Relaxed crystal structures

Ba(N3)I (P21/m), relaxed in r2SCAN:
{"group": "P2_1/m", "cell": {"a": 5.924, "b": 4.657, "c": 8.515, "beta": 100.15}, "sites": [["Ba", "2e", 0.1809, 0.25, 0.2341], ["N", "2e", 0.1513, 0.25, 0.8897], ["N", "2e", 0.3476, 0.25, 0.8779], ["N", "2e", 0.541, 0.25, 0.8671], ["I", "2e", 0.7352, 0.25, 0.4413]]}

BaTiO3 (Cmc21), relaxed in r2SCAN:
{"group": "Cmc2_1", "cell": {"a": 5.646, "b": 5.656, "c": 8.15}, "sites": [["Ba", "4a", 0, 0.4976, 0], ["Ti", "4a", 0, 0.0143, 0.2583], ["O", "4a", 0, -0.0004, -0.016], ["O", "8b", 0.2475, 0.2409, 0.2409]]}

RaBaTi2O6 (R3m), relaxed in r2SCAN:
{"group": "R3m", "cell": {"a": 5.738, "c": 14.159}, "sites": [["Ba", "3a", 0, 0, 0], ["Ra", "3a", 0, 0, 0.4991], ["Ti", "3a", 0, 0, 0.2577], ["Ti", "3a", 0, 0, 0.7576], ["O", "9b", 0.8289, 0.6578, 0.1565], ["O", "9b", 0.8285, 0.657, 0.657]]}

BaCdTi2O6 (R3), relaxed in r2SCAN:
{"group": "R3", "cell": {"a": 5.521, "c": 13.91}, "sites": [["Ba", "3a", 0, 0, 0], ["Cd", "3a", 0, 0, 0.5184], ["Ti", "3a", 0, 0, 0.2548], ["Ti", "3a", 0, 0, 0.7553], ["O", "9b", 0.911, 0.6589, 0.1573], ["O", "9b", 0.8099, 0.6692, 0.6542]]}

BaCdTi2O6 (R3), relaxed in r2SCANh:
{"group": "R3", "cell": {"a": 5.506, "c": 13.872}, "sites": [["Ba", "3a", 0, 0, 0], ["Cd", "3a", 0, 0, 0.5186], ["Ti", "3a", 0, 0, 0.2549], ["Ti", "3a", 0, 0, 0.7554], ["O", "9b", 0.9104, 0.6587, 0.1574], ["O", "9b", 0.8101, 0.669, 0.6542]]}

BaCdTi2O6 (Pmc21), relaxed in r2SCAN:
{"group": "Pmc2_1", "cell": {"a": 7.78, "b": 5.564, "c": 5.684}, "sites": [["Cd", "2a", 0, 0.7688, 0.06], ["Ba", "2b", 0.5, 0.7512, 0.0162], ["Ti", "4c", 0.2412, 0.753, 0.5259], ["O", "2a", 0, 0.8259, 0.4805], ["O", "2b", 0.5, 0.7229, 0.4958], ["O", "4c", 0.2129, 0.5207, 0.209], ["O", "4c", 0.2625, -0.021, 0.7562]]}

BaCdTi2O6 (R-3), relaxed in r2SCAN:
{"group": "R-3", "cell": {"a": 5.344, "c": 31.619}, "sites": [["Ba", "6c", 0, 0, 0.3076], ["Cd", "6c", 0, 0, 0.1787], ["Ti", "6c", 0, 0, 0.0811], ["Ti", "6c", 0, 0, 0.4272], ["O", "18f", 0.6737, 0.961, 0.1225], ["O", "18f", 0.3251, 0.1177, 0.384]]}
